Relaxed structures from a DFT study of one Sb atom on free-standing monolayer 1T-PtS2 with two S vacancies, one in each face and as close as they can be

They can include metastable forms and reference structures, such as a clean host or a free molecule. Learned potentials proposed many of the starting structures, and made any amorphous part.

A slab (Pt16S30Sb, net moment 1 μB), relaxed in r2SCAN+rVV10:
47
Lattice="14.0943 0 0 -7.0471 12.206 0 0 0 16" pbc="T T F"
S -0.877 5.579 6.447
S -2.655 8.66 6.446
S 0.894 8.656 6.444
S 7.934 2.542 6.484
S 11.426 2.506 6.453
S 4.463 2.579 6.458
S 2.643 5.593 6.478
S 6.166 5.604 6.484
S 9.687 5.595 6.467
S 7.881 8.646 6.454
S 4.445 8.712 6.51
S -0.883 11.702 6.478
S 2.718 11.703 6.51
S 0.829 2.458 6.574
S -4.504 11.698 6.572
Pt 6.167 1.531 7.727
Pt 0.871 4.567 7.72
Pt 4.407 4.579 7.728
Pt 7.932 4.582 7.724
Pt 11.457 4.555 7.698
Pt -0.882 7.63 7.68
Pt 2.656 7.649 7.708
Pt 9.671 7.648 7.698
Pt -2.657 10.68 7.72
Pt 0.904 10.685 7.708
Pt 2.628 1.519 7.768
Pt 9.696 1.522 7.751
Pt 6.164 7.64 7.752
Pt 4.453 10.711 7.831
Pt 13.207 1.498 7.918
Pt 7.9 10.693 7.917
S -2.637 6.617 8.937
S 0.874 6.626 8.941
S -0.874 9.653 8.941
S 4.412 0.497 8.989
S 7.922 0.499 8.982
S -0.893 3.62 8.992
S 2.635 3.574 8.99
S 6.171 3.565 8.98
S 9.697 3.567 8.97
S 4.392 6.614 8.982
S 7.936 6.618 8.971
S -4.36 9.626 8.992
S 2.621 9.653 8.965
S 11.426 0.507 9.05
S 6.152 9.647 9.05
Sb 0.871 0.506 9.556

A slab (Pt16S30Sb, net moment 1 μB), relaxed in r2SCAN+rVV10:
47
Lattice="14.0943 0 0 -7.0471 12.206 0 0 0 16" pbc="T T F"
Pt -0.874 2.05 6.415
S 1.292 2.664 6.555
S 11.083 2.646 6.67
S 4.592 2.618 6.835
S -0.887 5.553 6.896
S 2.687 5.616 6.898
S 0.875 8.621 6.928
S 7.933 2.517 6.975
S 6.222 5.641 6.968
S 9.697 5.628 7.003
S -2.677 8.627 6.974
S 4.454 8.685 7.021
S -4.544 11.646 7.001
S -0.909 11.681 6.963
S 2.692 11.651 6.969
S 7.912 8.742 7.108
Pt 2.669 1.509 8.083
Pt 0.935 4.534 8.078
Pt 6.161 1.507 8.217
Pt 9.675 1.494 8.196
Pt 11.458 4.509 8.157
Pt 4.443 4.576 8.152
Pt 7.944 4.572 8.22
Pt -0.888 7.593 8.17
Pt 2.644 7.611 8.189
Pt 0.873 10.648 8.188
Pt -2.697 10.668 8.202
Pt -4.408 7.641 8.276
Pt 6.182 7.639 8.281
Pt 4.409 10.631 8.316
Pt 7.779 10.746 8.343
Sb -0.523 0.989 8.623
S 2.675 3.516 9.328
S 4.319 0.507 9.422
S -0.776 3.513 9.415
S 9.707 3.525 9.438
S 6.171 3.553 9.445
S 0.874 6.55 9.394
S -2.608 6.554 9.446
S -0.898 9.632 9.434
S 7.928 0.455 9.478
S 4.394 6.583 9.454
S 7.934 6.587 9.517
S 2.562 9.609 9.468
S -4.373 9.674 9.538
S 11.34 0.443 9.568
S 6.119 9.666 9.585

A slab (Pt16S30Sb, net moment 1 μB), relaxed in r2SCAN+rVV10:
47
Lattice="14.0943 0 0 -7.0471 12.206 0 0 0 16" pbc="T T F"
S -4.377 11.709 6.435
S -2.607 8.613 6.496
S 0.912 8.657 6.541
S -0.834 11.712 6.536
S 0.83 2.397 6.571
S 8.008 2.544 6.627
S 4.438 2.585 6.553
S -0.866 5.515 6.581
S 2.628 5.536 6.564
S 9.743 5.517 6.585
S 6.18 5.648 6.614
S 7.938 8.705 6.563
S 4.479 8.841 6.636
S 11.496 2.367 6.698
S 2.699 11.749 6.685
Pt 13.324 0.741 7.14
Pt 2.648 1.466 7.695
Pt -2.628 10.668 7.716
Pt -6.119 10.85 7.701
Pt 6.166 1.533 7.804
Pt 0.876 4.504 7.838
Pt 4.412 4.577 7.832
Pt -4.382 7.628 7.757
Pt -0.855 7.602 7.77
Pt 2.683 7.645 7.769
Pt 6.209 7.732 7.849
Pt 0.905 10.68 7.823
Pt -2.6 4.504 7.879
Pt 7.945 4.595 7.854
Pt 9.689 1.526 7.976
Pt 4.473 10.84 7.958
S 4.373 0.477 8.981
S 2.639 3.462 9.049
S -2.637 6.614 9.014
S 0.934 6.603 9.005
S 4.429 6.651 9.05
S -0.887 9.633 9.012
S -4.369 9.675 8.96
S 6.297 9.856 9.045
S 7.858 0.495 9.112
S 6.17 3.569 9.08
S 7.96 6.656 9.058
S 2.589 9.591 9.104
S 9.691 3.595 9.154
S -0.868 3.788 9.336
S 11.11 0.397 9.524
Sb -0.642 1.283 9.565

A slab (Pt16S30Sb, net moment 1 μB), relaxed in r2SCAN+rVV10:
47
Lattice="14.0943 0 0 -7.0471 12.206 0 0 0 16" pbc="T T F"
S 1.374 2.659 6.491
S 11.002 2.686 6.546
Pt -0.862 2.337 6.621
S -0.89 5.624 6.713
S 2.74 5.621 6.836
S 4.525 2.554 6.931
S 6.172 5.626 6.938
S 9.601 5.654 6.868
S 0.88 8.644 6.908
S -2.649 8.652 6.916
S 4.396 8.655 6.936
S 7.92 8.654 6.94
S 2.571 11.647 6.935
S 7.875 2.529 6.96
S -4.354 11.656 6.952
S -0.876 11.698 6.976
Sb 13.193 0.053 7.55
Pt 0.939 4.56 7.937
Pt 11.397 4.582 7.974
Pt 2.716 1.479 8.062
Pt 9.675 1.516 8.124
Pt -0.882 7.593 8.108
Pt 2.64 7.598 8.146
Pt 4.421 4.569 8.165
Pt 7.911 4.594 8.174
Pt -4.413 7.644 8.174
Pt 6.171 7.676 8.197
Pt -2.615 10.644 8.216
Pt 0.857 10.638 8.218
Pt 4.287 10.634 8.184
Pt 6.174 1.508 8.251
Pt -6.046 10.794 8.256
S -0.861 3.411 8.948
S 2.592 3.526 9.306
S 9.727 3.574 9.334
S -2.621 6.544 9.337
S 0.854 6.507 9.317
S 11.487 0.511 9.364
S 4.399 6.609 9.412
S 7.929 6.627 9.427
S -0.881 9.574 9.445
S 6.177 9.73 9.435
S 4.35 0.484 9.458
S 7.97 0.477 9.479
S 6.17 3.571 9.467
S 2.536 9.542 9.509
S -4.339 9.619 9.488
